Relaxed crystal structures

SrHgS2 (R-3m), relaxed in HSEsol:
{"group": "R-3m", "cell": {"a": 4.556, "c": 22.09}, "sites": [["Sr", "3a", 0, 0, 0], ["Hg", "3b", 0, 0, 0.5], ["S", "6c", 0, 0, 0.3966]]}

Sr8Hg7CdS16 (P-1), relaxed in HSEsol:
{"group": "P-1", "cell": {"a": 7.529, "b": 10.304, "c": 11.405, "alpha": 77.26, "beta": 88.85, "gamma": 77.79}, "sites": [["Sr", "2i", 0.063, 0.4346, 0.6887], ["Sr", "2i", 0.1927, 0.3139, 0.0657], ["Sr", "2i", 0.3047, 0.1869, 0.4405], ["Sr", "2i", 0.4344, 0.0612, 0.813], ["Hg", "1a", 0, 0, 0], ["Hg", "2i", 0.1433, 0.8703, 0.378], ["Hg", "2i", 0.25, 0.7489, 0.7507], ["Hg", "2i", 0.3762, 0.6272, 0.131], ["Cd", "1h", 0.5, 0.5, 0.5], ["S", "2i", 0.0658, 0.1946, 0.8758], ["S", "2i", 0.0746, 0.6766, 0.5033], ["S", "2i", 0.1803, 0.5572, 0.8781], ["S", "2i", 0.1913, 0.0674, 0.2474], ["S", "2i", 0.3152, 0.4342, 0.2615], ["S", "2i", 0.3204, 0.9386, 0.621], ["S", "2i", 0.432, 0.3037, 0.6295], ["S", "2i", 0.4389, 0.8171, 0.9977]]}

SrHgS2 (C2/m), relaxed in HSEsol:
{"group": "C2/m", "cell": {"a": 7.417, "b": 4.397, "c": 6.706, "beta": 93.71}, "sites": [["Sr", "2d", 0, 0.5, 0.5], ["Hg", "2a", 0, 0, 0], ["S", "4i", 0.8161, 0, 0.266]]}

BaSr8Hg7S16 (P-1), relaxed in HSEsol:
{"group": "P-1", "cell": {"a": 9.797, "b": 10.184, "c": 10.45, "alpha": 114.8, "beta": 96.03, "gamma": 109.33}, "sites": [["Ba", "1a", 0, 0, 0], ["Sr", "2i", 0.0787, 0.8794, 0.3261], ["Sr", "2i", 0.1911, 0.6183, 0.9405], ["Sr", "2i", 0.3309, 0.3824, 0.5822], ["Sr", "2i", 0.455, 0.1257, 0.2033], ["Hg", "1f", 0.5, 0, 0.5], ["Hg", "2i", 0.1066, 0.7422, 0.6259], ["Hg", "2i", 0.229, 0.4789, 0.2517], ["Hg", "2i", 0.3715, 0.2342, 0.8734], ["S", "2i", 0.0326, 0.401, 0.6246], ["S", "2i", 0.0869, 0.3407, 0.0018], ["S", "2i", 0.1946, 0.1596, 0.2915], ["S", "2i", 0.2142, 0.1035, 0.6356], ["S", "2i", 0.2574, 0.8899, 0.8747], ["S", "2i", 0.3568, 0.8473, 0.2524], ["S", "2i", 0.3876, 0.6374, 0.4923], ["S", "2i", 0.4791, 0.6227, 0.8844]]}

Sr7Hg8CdS16 (P-1), relaxed in HSEsol:
{"group": "P-1", "cell": {"a": 9.832, "b": 10.2, "c": 10.487, "alpha": 114.08, "beta": 111.63, "gamma": 96.32}, "sites": [["Sr", "1a", 0, 0, 0], ["Sr", "2i", 0.1319, 0.6234, 0.7538], ["Sr", "2i", 0.2482, 0.2517, 0.5008], ["Sr", "2i", 0.3799, 0.8724, 0.2489], ["Hg", "2i", 0.0813, 0.3037, 0.8681], ["Hg", "2i", 0.1889, 0.9355, 0.6223], ["Hg", "2i", 0.3127, 0.5611, 0.3642], ["Hg", "2i", 0.4327, 0.189, 0.1108], ["Cd", "1e", 0.5, 0.5, 0], ["S", "2i", 0.0362, 0.6859, 0.4858], ["S", "2i", 0.0967, 0.934, 0.2661], ["S", "2i", 0.1524, 0.3155, 0.2327], ["S", "2i", 0.2468, 0.55, 0.017], ["S", "2i", 0.2843, 0.939, 0.9844], ["S", "2i", 0.3365, 0.1877, 0.7663], ["S", "2i", 0.424, 0.5587, 0.7607], ["S", "2i", 0.4693, 0.81, 0.5163]]}

Sr8Hg7BeS16 (P-1), relaxed in r2SCAN:
{"group": "P-1", "cell": {"a": 9.038, "b": 10.825, "c": 12.139, "alpha": 99.42, "beta": 110.51, "gamma": 111.07}, "sites": [["Sr", "2i", 0.241, 0.1973, 0.5625], ["Sr", "2i", 0.2475, 0.9261, 0.8018], ["Sr", "2i", 0.2476, 0.4475, 0.3155], ["Sr", "2i", 0.2543, 0.6932, 0.0639], ["Hg", "1a", 0, 0, 0], ["Hg", "2i", 0.0019, 0.2466, 0.7526], ["Hg", "2i", 0.4907, 0.3694, 0.1208], ["Hg", "2i", 0.4935, 0.122, 0.3793], ["Be", "1g", 0, 0.5, 0.5], ["S", "2i", 0.0064, 0.3304, 0.4375], ["S", "2i", 0.0072, 0.5492, 0.1682], ["S", "2i", 0.0104, 0.7961, 0.9179], ["S", "2i", 0.0105, 0.0419, 0.672], ["S", "2i", 0.4745, 0.3259, 0.4469], ["S", "2i", 0.4825, 0.0786, 0.6917], ["S", "2i", 0.4863, 0.577, 0.1993], ["S", "2i", 0.4999, 0.8361, 0.9568]]}

Sr8Hg8SeS15 (P1), relaxed in r2SCAN:
{"group": "P1", "cell": {"a": 10.047, "b": 10.986, "c": 9.936, "alpha": 91.23, "beta": 73.54, "gamma": 110.84}, "sites": [["Sr", "1a", 0, 0, 0], ["Sr", "1a", 0.2585, 0.3694, 0.1235], ["Sr", "1a", 0.5085, 0.7455, 0.2483], ["Sr", "1a", 0.7574, 0.1243, 0.3724], ["Sr", "1a", 0.0114, 0.4992, 0.4964], ["Sr", "1a", 0.2588, 0.8744, 0.6225], ["Sr", "1a", 0.5141, 0.2576, 0.744], ["Sr", "1a", 0.7637, 0.6242, 0.8728], ["Hg", "1a", 0.3877, 0.8041, 0.9381], ["Hg", "1a", 0.6292, 0.1837, 0.0589], ["Hg", "1a", 0.8853, 0.5611, 0.1852], ["Hg", "1a", 0.1333, 0.9344, 0.307], ["Hg", "1a", 0.3829, 0.31, 0.4356], ["Hg", "1a", 0.6376, 0.6899, 0.5597], ["Hg", "1a", 0.8845, 0.0622, 0.6832], ["Hg", "1a", 0.1359, 0.436, 0.8102], ["Se", "1a", 0.3156, 0.9875, 0.9069], ["S", "1a", 0.4584, 0.6318, -0.023], ["S", "1a", 0.5648, 0.3595, 1.0182], ["S", "1a", 0.6987, 0.0121, 0.104], ["S", "1a", 0.8135, 0.7326, 0.145], ["S", "1a", 0.9566, 0.3895, 0.2258], ["S", "1a", 0.0588, 0.1055, 0.2706], ["S", "1a", 0.2067, 0.7651, 0.3516], ["S", "1a", 0.312, 0.481, 0.3936], ["S", "1a", 0.4553, 0.1401, 0.4787], ["S", "1a", 0.5621, 0.8583, 0.5182], ["S", "1a", 0.7114, 0.5198, 0.5994], ["S", "1a", 0.8137, 0.234, 0.6421], ["S", "1a", 0.9551, 0.8909, 0.7271], ["S", "1a", 0.066, 0.608, 0.7674], ["S", "1a", 0.2052, 0.2632, 0.8513]]}

SrHgS2 (C2/m), relaxed in HSEsol:
{"group": "C2/m", "cell": {"a": 7.247, "b": 4.701, "c": 7.639, "beta": 113.38}, "sites": [["Sr", "2c", 0, 0, 0.5], ["Hg", "2a", 0, 0, 0], ["S", "4i", 0.2712, 0, 0.2883]]}

Sr8Hg8OS15 (P1), relaxed in HSEsol:
{"group": "P1", "cell": {"a": 9.935, "b": 10.64, "c": 9.81, "alpha": 91.3, "beta": 72.54, "gamma": 110.7}, "sites": [["Sr", "1a", 0, 0, 0], ["Sr", "1a", 0.2147, 0.3988, 0.1362], ["Sr", "1a", 0.4637, 0.7741, 0.2625], ["Sr", "1a", 0.7207, 0.1326, 0.3901], ["Sr", "1a", -0.046, 0.5077, 0.5229], ["Sr", "1a", 0.2121, 0.8858, 0.644], ["Sr", "1a", 0.4385, 0.2208, 0.7766], ["Sr", "1a", 0.6945, 0.6298, 0.8911], ["Hg", "1a", 0.3237, 0.8443, 0.9292], ["Hg", "1a", 0.6034, 0.2023, 0.0783], ["Hg", "1a", 0.8326, 0.5733, 0.204], ["Hg", "1a", 0.0908, 0.953, 0.3389], ["Hg", "1a", 0.3429, 0.3264, 0.4489], ["Hg", "1a", 0.5745, 0.6845, 0.5809], ["Hg", "1a", 0.8314, 0.0672, 0.7143], ["Hg", "1a", 0.0805, 0.4468, 0.8306], ["O", "1a", 0.2539, 0.9837, 0.8689], ["S", "1a", 0.4005, 0.6795, -0.0106], ["S", "1a", 0.5033, 0.3568, 1.0362], ["S", "1a", 0.6893, 0.0346, 0.1102], ["S", "1a", 0.7606, 0.7455, 0.1567], ["S", "1a", 0.9089, 0.4028, 0.2481], ["S", "1a", 0.0272, 0.1246, 0.2751], ["S", "1a", 0.1559, 0.7734, 0.3752], ["S", "1a", 0.2668, 0.5002, 0.4109], ["S", "1a", 0.4132, 0.148, 0.4836], ["S", "1a", 0.5135, 0.8674, 0.5419], ["S", "1a", 0.6405, 0.507, 0.6263], ["S", "1a", 0.7557, 0.2384, 0.6707], ["S", "1a", 0.9089, 0.8933, 0.7416], ["S", "1a", 0.0033, 0.6195, 0.7964], ["S", "1a", 0.1613, 0.2777, 0.8685]]}

Sr8CaHg7S16 (P-1), relaxed in HSEsol:
{"group": "P-1", "cell": {"a": 7.367, "b": 10.404, "c": 11.332, "alpha": 102.14, "beta": 90.85, "gamma": 102.68}, "sites": [["Sr", "2i", 0.0723, 0.5511, 0.6829], ["Sr", "2i", 0.2242, 0.6817, 0.0556], ["Sr", "2i", 0.2993, 0.8145, 0.4294], ["Sr", "2i", 0.4387, 0.9273, 0.808], ["Ca", "1a", 0, 0, 0], ["Hg", "1h", 0.5, 0.5, 0.5], ["Hg", "2i", 0.1268, 0.1301, 0.3598], ["Hg", "2i", 0.2513, 0.2456, 0.7486], ["Hg", "2i", 0.2938, 0.3545, 0.1129], ["S", "2i", 0.0693, 0.3136, 0.5003], ["S", "2i", 0.0767, 0.7825, 0.8629], ["S", "2i", 0.1682, 0.4249, 0.8834], ["S", "2i", 0.17, 0.9364, 0.2227], ["S", "2i", 0.3189, 0.5639, 0.2551], ["S", "2i", 0.3211, 0.0564, 0.6206], ["S", "2i", 0.3894, 0.1632, 0.9937], ["S", "2i", 0.4398, 0.6968, 0.6188]]}

Sr7MgHg8S16 (P-1), relaxed in HSEsol:
{"group": "P-1", "cell": {"a": 8.945, "b": 10.706, "c": 11.771, "alpha": 98.47, "beta": 110.1, "gamma": 112.64}, "sites": [["Sr", "1a", 0, 0, 0], ["Sr", "2i", 0.0005, 0.7512, 0.2536], ["Sr", "2i", 0.4892, 0.8692, 0.6212], ["Sr", "2i", 0.4929, 0.6235, 0.8691], ["Mg", "1g", 0, 0.5, 0.5], ["Hg", "2i", 0.2345, 0.4289, 0.3188], ["Hg", "2i", 0.2348, 0.9284, 0.8001], ["Hg", "2i", 0.2365, 0.1951, 0.55], ["Hg", "2i", 0.2535, 0.688, 0.0628], ["S", "2i", 0.2053, 0.6229, 0.3974], ["S", "2i", 0.2201, 0.3997, 0.6199], ["S", "2i", 0.2335, 0.7167, 0.7235], ["S", "2i", 0.2445, 0.8938, 0.1385], ["S", "2i", 0.2447, 0.1416, 0.8841], ["S", "2i", 0.2608, 0.2319, 0.2426], ["S", "2i", 0.2612, 0.4803, 0.9909], ["S", "2i", 0.2629, 0.9926, 0.4924]]}

Sr8Hg7ZnS16 (P-1), relaxed in HSEsol:
{"group": "P-1", "cell": {"a": 8.982, "b": 10.765, "c": 11.907, "alpha": 99.01, "beta": 109.76, "gamma": 112.04}, "sites": [["Sr", "2i", 0.2461, 0.192, 0.562], ["Sr", "2i", 0.2481, 0.9326, 0.8074], ["Sr", "2i", 0.2497, 0.4402, 0.3131], ["Sr", "2i", 0.2518, 0.6897, 0.0636], ["Hg", "1a", 0, 0, 0], ["Hg", "2i", 0.0004, 0.2494, 0.7499], ["Hg", "2i", 0.4966, 0.3724, 0.1229], ["Hg", "2i", 0.4993, 0.1239, 0.3781], ["Zn", "1g", 0, 0.5, 0.5], ["S", "2i", 0.0089, 0.3094, 0.432], ["S", "2i", 0.0087, 0.5452, 0.1751], ["S", "2i", 0.0097, 0.0437, 0.6755], ["S", "2i", 0.0103, 0.795, 0.9245], ["S", "2i", 0.4866, 0.0804, 0.694], ["S", "2i", 0.4865, 0.3294, 0.4475], ["S", "2i", 0.4894, 0.5791, 0.1976], ["S", "2i", 0.4941, 0.8335, 0.9514]]}

Sr8Hg8OS15 (P1), relaxed in HSEsol:
{"group": "P1", "cell": {"a": 7.731, "b": 10.16, "c": 11.399, "alpha": 76.74, "beta": 86.38, "gamma": 77.73}, "sites": [["Sr", "1a", 0.0625, 0.4375, 0.6875], ["Sr", "1a", 0.1863, 0.3445, 0.0247], ["Sr", "1a", 0.3123, 0.2333, 0.4064], ["Sr", "1a", 0.4238, 0.1115, 0.7896], ["Sr", "1a", 0.5771, 0.9849, 0.1593], ["Sr", "1a", 0.6943, 0.8551, 0.5343], ["Sr", "1a", 0.8259, 0.7385, 0.9051], ["Sr", "1a", 0.9505, 0.614, 0.279], ["Hg", "1a", 0.0367, 0.0654, -0.0386], ["Hg", "1a", 0.1363, 0.9121, 0.349], ["Hg", "1a", 0.2442, 0.7908, 0.7095], ["Hg", "1a", 0.3807, 0.6693, 0.0925], ["Hg", "1a", 0.4969, 0.5475, 0.4703], ["Hg", "1a", 0.6027, 0.4321, 0.8466], ["Hg", "1a", 0.7494, 0.3012, 0.2188], ["Hg", "1a", 0.8523, 0.1734, 0.577], ["O", "1a", 0.1306, 0.23, 0.8617], ["S", "1a", 0.2073, 0.1067, 0.2206], ["S", "1a", 0.3248, 0.9879, 0.5951], ["S", "1a", 0.4627, 0.8629, -0.0272], ["S", "1a", 0.5808, 0.7372, 0.3434], ["S", "1a", 0.7105, 0.61, 0.7212], ["S", "1a", 0.8304, 0.4909, 0.0909], ["S", "1a", 0.9499, 0.3672, 0.4693], ["S", "1a", 0.9461, 0.8734, 0.0824], ["S", "1a", 0.0629, 0.7189, 0.4787], ["S", "1a", 0.1891, 0.595, 0.8441], ["S", "1a", 0.3066, 0.4731, 0.2135], ["S", "1a", 0.4305, 0.3507, 0.597], ["S", "1a", 0.5596, 0.2292, -0.0267], ["S", "1a", 0.6842, 0.1077, 0.3515], ["S", "1a", 0.7964, 0.9842, 0.7192]]}
